Relaxed structures: Fm-3m PbSe(100) on Fm-3m SnF3(100)

2 cells of PbSe(100) on 1 of SnF3(100), with [010] along [011]; the film is strained by −0.1% and −0.1% in the plane and +0.3% along its normal. The learned potential PET-MAD placed the film on the substrate, for up to three pairs of terminations. DFT then relaxed up to 6 Å on each side of the interface, with the rest of the substrate held and the rest of the film rigid, and the same atoms of each slab alone.

The interface (30 F, 16 Pb, 16 Se and 10 Sn atoms), relaxed in r2SCAN+rVV10:
72
Lattice="6.1395 0 0 0 6.1395 0 0 0 57.6" pbc="T T F"
F 6.086 0.199 6.845
Sn 3.082 2.627 8.528
F 1.417 4.397 8.465
F 4.707 4.386 8.502
Sn 6.131 5.793 8.674
F 1.4 1.028 9.137
F 4.718 1.019 9.175
F 0.011 5.295 10.597
F 3.069 3.047 10.671
Sn 0 0 12.7
F 1.667 1.667 12.7
F 4.472 1.667 12.7
Sn 3.07 3.07 12.7
F 1.667 4.472 12.7
F 4.472 4.472 12.7
F 3.07 3.07 14.683
F 0 0 15.058
Sn 0 0 17.041
F 1.402 1.402 17.041
F 4.737 1.402 17.041
Sn 3.07 3.07 17.041
F 1.402 4.737 17.041
F 4.737 4.737 17.041
F 0 0 19.025
F 3.07 3.07 19.4
Sn 0 0 21.383
F 1.667 1.667 21.383
F 4.472 1.667 21.383
Sn 3.07 3.07 21.383
F 1.667 4.472 21.383
F 4.472 4.472 21.383
F 3.064 3.031 23.399
F 0.773 0.377 23.562
F 5.041 4.669 24.367
F 4.865 1.33 25.081
F 1.55 4.649 25.4
Sn 0.12 6.032 25.355
Sn 3.652 3.33 25.504
F 1.241 1.179 26.275
F 5.196 5.235 26.793
Se 4.679 1.936 29.134
Pb 1.568 1.817 29.212
Se 1.636 4.974 29.207
Pb 4.688 4.97 29.379
Se 1.609 1.884 32.165
Pb 4.671 1.9 32.168
Pb 1.622 4.944 32.175
Se 4.691 4.968 32.293
Pb 1.613 1.888 35.337
Se 4.683 1.888 35.337
Se 1.613 4.958 35.337
Pb 4.683 4.958 35.337
Se 1.613 1.888 38.417
Pb 4.683 1.888 38.417
Pb 1.613 4.958 38.417
Se 4.683 4.958 38.417
Pb 1.613 1.888 41.498
Se 4.683 1.888 41.498
Se 1.613 4.958 41.498
Pb 4.683 4.958 41.498
Se 1.613 1.888 44.578
Pb 4.683 1.888 44.578
Pb 1.613 4.958 44.578
Se 4.683 4.958 44.578
Pb 1.618 1.883 47.785
Se 4.688 1.879 47.775
Se 1.619 4.948 47.775
Pb 4.688 4.953 47.785
Se 1.62 1.876 50.683
Pb 4.68 1.886 50.66
Se 4.69 4.946 50.683
Pb 1.61 4.956 50.66

The strained slab of Fm-3m PbSe(100) alone (16 Pb and 16 Se atoms), relaxed in r2SCAN+rVV10:
32
Lattice="6.1395 0 0 0 6.1395 0 0 0 34.56" pbc="T T F"
Se 4.69 1.861 6.549
Se 1.62 4.931 6.549
Pb 1.611 1.866 6.604
Pb 4.68 4.935 6.604
Se 1.618 1.862 9.503
Pb 4.686 1.863 9.477
Pb 1.616 4.932 9.477
Se 4.688 4.931 9.503
Pb 1.613 1.867 12.661
Se 4.683 1.867 12.661
Se 1.613 4.936 12.661
Pb 4.683 4.936 12.661
Se 1.613 1.867 15.741
Pb 4.683 1.867 15.741
Pb 1.613 4.936 15.741
Se 4.683 4.936 15.741
Pb 1.613 1.867 18.821
Se 4.683 1.867 18.821
Se 1.613 4.936 18.821
Pb 4.683 4.936 18.821
Se 1.613 1.867 21.902
Pb 4.683 1.867 21.902
Pb 1.613 4.936 21.902
Se 4.683 4.936 21.902
Pb 1.618 1.862 25.109
Se 4.688 1.857 25.099
Se 1.619 4.927 25.099
Pb 4.688 4.932 25.109
Se 1.62 1.855 28.007
Pb 4.68 1.865 27.984
Pb 1.61 4.934 27.984
Se 4.69 4.924 28.007
